Relaxed crystal structures

Tb7MnBr12 (R-3), relaxed in r2SCAN+rVV10:
{"group": "R-3", "cell": {"a": 14.52, "c": 10.101}, "sites": [["Tb", "3a", 0, 0, 0], ["Tb", "18f", 0.0453, 0.1675, 0.3518], ["Mn", "3b", 0, 0, 0.5], ["Br", "18f", 0.0174, 0.5872, 0.1605], ["Br", "18f", 0.0493, 0.179, 0.8427]]}

NaBe6Br13 (R-3), relaxed in r2SCAN+rVV10:
{"group": "R-3", "cell": {"a": 16.101, "c": 7.03}, "sites": [["Na", "3a", 0, 0, 0], ["Br", "3b", 0, 0, 0.5], ["Be", "18f", 0.2493, 0.1398, 0.0782], ["Br", "18f", 0.1501, 0.1911, 0.1625], ["Br", "18f", 0.2748, 0.0756, 0.3281]]}

HgBe3Br6 (R-3), relaxed in r2SCAN+rVV10:
{"group": "R-3", "cell": {"a": 16.468, "c": 7.212}, "sites": [["Hg", "3a", 0, 0, 0], ["Hg", "3b", 0, 0, 0.5], ["Be", "18f", 0.3461, 0.243, 0.0658], ["Br", "18f", 0.2425, 0.1671, 0.2811], ["Br", "18f", 0.2762, 0.2209, 0.7954]]}

KBe6IBr12 (R-3), relaxed in r2SCAN+rVV10:
{"group": "R-3", "cell": {"a": 16.476, "c": 7.163}, "sites": [["K", "3a", 0, 0, 0], ["I", "3b", 0, 0, 0.5], ["Be", "18f", 0.2528, 0.1408, 0.077], ["Br", "18f", 0.1613, 0.1999, 0.1518], ["Br", "18f", 0.2734, 0.0808, 0.3316]]}

Sc7IrBr12 (R-3), relaxed in r2SCAN+rVV10:
{"group": "R-3", "cell": {"a": 13.9, "c": 9.609}, "sites": [["Sc", "3a", 0, 0, 0], ["Sc", "18f", 0.0462, 0.1666, 0.353], ["Ir", "3b", 0, 0, 0.5], ["Br", "18f", 0.0198, 0.5873, 0.1585], ["Br", "18f", 0.0498, 0.1756, 0.8396]]}

NaSc6OsBr12 (R-3), relaxed in r2SCAN:
{"group": "R-3", "cell": {"a": 13.984, "c": 9.908}, "sites": [["Na", "3a", 0, 0, 0], ["Sc", "18f", 0.0458, 0.1653, 0.3506], ["Os", "3b", 0, 0, 0.5], ["Br", "18f", 0.0223, 0.583, 0.1599], ["Br", "18f", 0.0512, 0.1798, 0.8145]]}

NaSc6SiBr12 (R-3), relaxed in r2SCAN:
{"group": "R-3", "cell": {"a": 13.941, "c": 9.879}, "sites": [["Na", "3a", 0, 0, 0], ["Sc", "18f", 0.0463, 0.1674, 0.349], ["Si", "3b", 0, 0, 0.5], ["Br", "18f", 0.0216, 0.5829, 0.16], ["Br", "18f", 0.051, 0.1798, 0.8142]]}

Sc7MoBr12 (R-3), relaxed in r2SCAN+rVV10:
{"group": "R-3", "cell": {"a": 13.998, "c": 9.565}, "sites": [["Sc", "3a", 0, 0, 0], ["Sc", "18f", 0.0471, 0.168, 0.3551], ["Mo", "3b", 0, 0, 0.5], ["Br", "18f", 0.0207, 0.5867, 0.1625], ["Br", "18f", 0.0498, 0.1749, 0.8356]]}

LiSc6RhBr12 (R-3), relaxed in r2SCAN:
{"group": "R-3", "cell": {"a": 14.018, "c": 9.53}, "sites": [["Li", "3a", 0, 0, 0], ["Sc", "18f", 0.0465, 0.166, 0.3459], ["Rh", "3b", 0, 0, 0.5], ["Br", "18f", 0.0235, 0.5849, 0.1608], ["Br", "18f", 0.0499, 0.1748, 0.8287]]}

LiSc6RhBr12 (R-3), relaxed in r2SCAN+rVV10:
{"group": "R-3", "cell": {"a": 13.877, "c": 9.426}, "sites": [["Li", "3a", 0, 0, 0], ["Sc", "18f", 0.0472, 0.1669, 0.3439], ["Rh", "3b", 0, 0, 0.5], ["Br", "18f", 0.0226, 0.586, 0.1622], ["Br", "18f", 0.0506, 0.1771, 0.8316]]}
